Relaxed surfaces of Y5Ge6 (Cmmm)

Miller indices refer to the conventional cell with roughly a = 4.0 Å, b = 29.2 Å, c = 4.3 Å. A slab's termination, or an adsorbate's site, needn't be the most stable one. Unless it was free, the lattice is the bulk crystal's, which may come from another functional.

A (1 11 1) slab (36 Ge and 30 Y atoms), relaxed in r2SCAN with the first 26 atoms held:
66
Lattice="5.8254 0 0 -2.5898 21.5819 0 0 0 27.171" pbc="T T F"
Ge 3.854 3.436 11.446
Ge 2.088 9.421 11.556
Ge -0.618 5.637 11.71
Ge 3.442 11.623 11.82
Y 0.323 15.717 12.007
Y 0.529 11.912 12.138
Ge 3.236 16.096 12.424
Y 2.294 6.454 12.609
Ge -1.236 18.394 12.794
Y 4.06 0.995 13.08
Y 1.676 18.772 13.211
Ge 1.147 1.284 13.399
Ge -0.618 7.27 13.509
Ge 2.501 3.486 13.662
Ge 0.735 9.472 13.772
Y 3.442 13.566 13.96
Y 3.648 9.761 14.091
Ge 0.529 13.944 14.377
Y -0.412 4.302 14.562
Ge 1.882 16.242 14.747
Y -1.236 20.426 15.033
Y -1.03 16.621 15.164
Ge 1.676 20.715 15.351
Ge 2.501 5.119 15.461
Ge 5.619 1.335 15.615
Ge 3.854 7.321 15.725
Ge 1.699 13.622 7.567
Ge 2.853 15.841 7.974
Y -0.021 15.974 8.196
Y -0.112 20.112 8.211
Ge 2.798 20.63 8.467
Ge 1.088 1.084 8.82
Y 1.891 10.98 9.012
Y 3.61 5.472 9.331
Y 3.948 1.432 9.406
Ge 0.677 5.978 9.519
Ge 2.242 8.024 9.467
Ge -1.092 11.413 9.543
Ge 0.331 13.595 9.776
Y 2.974 17.896 9.938
Y 3.251 14.044 10.209
Ge 0.062 18.182 10.322
Y -0.781 8.631 10.785
Ge 1.469 20.532 10.873
Y 0.952 3.197 11.06
Y -1.47 20.929 11.274
Y 0.763 11.409 15.897
Y 0.931 7.559 16.111
Ge 3.649 11.806 16.298
Y 2.664 2.125 16.386
Ge -0.77 14.157 16.849
Y 1.867 18.295 16.962
Y 2.144 14.443 17.233
Ge -1.039 18.744 17.395
Ge 0.385 20.925 17.628
Ge 5.466 2.732 17.704
Ge 1.206 4.779 17.652
Y 4.098 5.284 17.839
Y 3.76 9.324 17.765
Y 3.227 21.358 18.159
Ge 0.794 9.672 18.351
Ge 2.32 11.709 18.703
Y -0.596 12.227 18.96
Y -0.686 16.365 18.975
Ge 2.265 16.497 19.197
Ge 3.419 18.716 19.604

A (130) slab (18 Ge and 15 Y atoms), relaxed in r2SCAN with the first 13 atoms held:
33
Lattice="4.2624 0 0 0 15.6812 0 0 0 27.7975" pbc="T T F"
Y 2.131 11.842 11.703
Y 2.131 8.363 12.421
Ge 2.131 3.386 12.524
Ge 2.131 14.516 12.801
Y 0 5.334 13.323
Ge 0 10.567 13.326
Y 0 1.508 13.899
Ge 0 8.131 14.472
Y 0 13.364 14.474
Ge 2.131 4.182 14.996
Ge 2.131 15.312 15.274
Y 2.131 10.334 15.376
Y 2.131 6.855 16.094
Ge 2.131 7.225 7.896
Ge 2.131 4.84 8.78
Y 2.131 9.959 8.769
Ge 0 11.907 9.512
Y 0 6.875 9.73
Y 0 3.262 10.359
Ge 0 9.728 10.82
Y 0 14.813 10.862
Ge 2.131 1.168 11.199
Ge 2.131 5.57 11.221
Ge 2.131 1.848 16.598
Ge 2.131 13.128 16.577
Y 0 3.885 16.935
Ge 0 8.97 16.977
Y 0 15.436 17.438
Y 0 11.822 18.067
Ge 0 6.79 18.286
Y 2.131 8.739 19.029
Ge 2.131 13.858 19.017
Ge 2.131 11.473 19.901

A (081) slab (24 Ge and 20 Y atoms), relaxed in r2SCAN:
44
Lattice="3.9708 0 0 -1.9854 22.3857 0 0 0 25.2264" pbc="T T F"
Ge 0 8.385 7.79
Ge 0 16.755 7.928
Ge 0 0.113 8.125
Y 0 5.487 8.137
Ge 0 21.075 8.241
Y 0 13.849 8.315
Y 1.985 10.521 8.618
Y 1.985 2.046 8.682
Y 1.985 18.933 8.81
Ge 1.985 7.405 9.167
Ge 1.985 15.784 9.312
Ge 0 3.53 10.24
Ge 0 11.798 10.441
Ge 0 20.112 10.789
Y 0 8.636 10.956
Y 0 16.982 11.116
Y 1.985 22.356 11.342
Y 1.985 5.383 11.352
Y 1.985 13.787 11.5
Ge 1.985 2.356 11.584
Ge 1.985 10.646 11.862
Ge 1.985 18.977 12.057
Ge 0 6.656 13.169
Ge 0 14.986 13.364
Ge 1.985 0.891 13.642
Y 0 11.845 13.726
Y 0 3.276 13.885
Y 0 20.249 13.874
Y 1.985 8.65 14.11
Y 1.985 16.996 14.271
Ge 1.985 5.52 14.437
Ge 1.985 13.834 14.785
Ge 1.985 22.102 14.986
Ge 0 9.848 15.914
Ge 0 18.227 16.059
Y 0 6.699 16.416
Y 1.985 1.2 16.544
Y 0 15.111 16.608
Y 1.985 11.783 16.911
Ge 1.985 4.557 16.985
Ge 0 3.134 17.102
Y 1.985 20.145 17.089
Ge 1.985 8.877 17.298
Ge 1.985 17.247 17.436
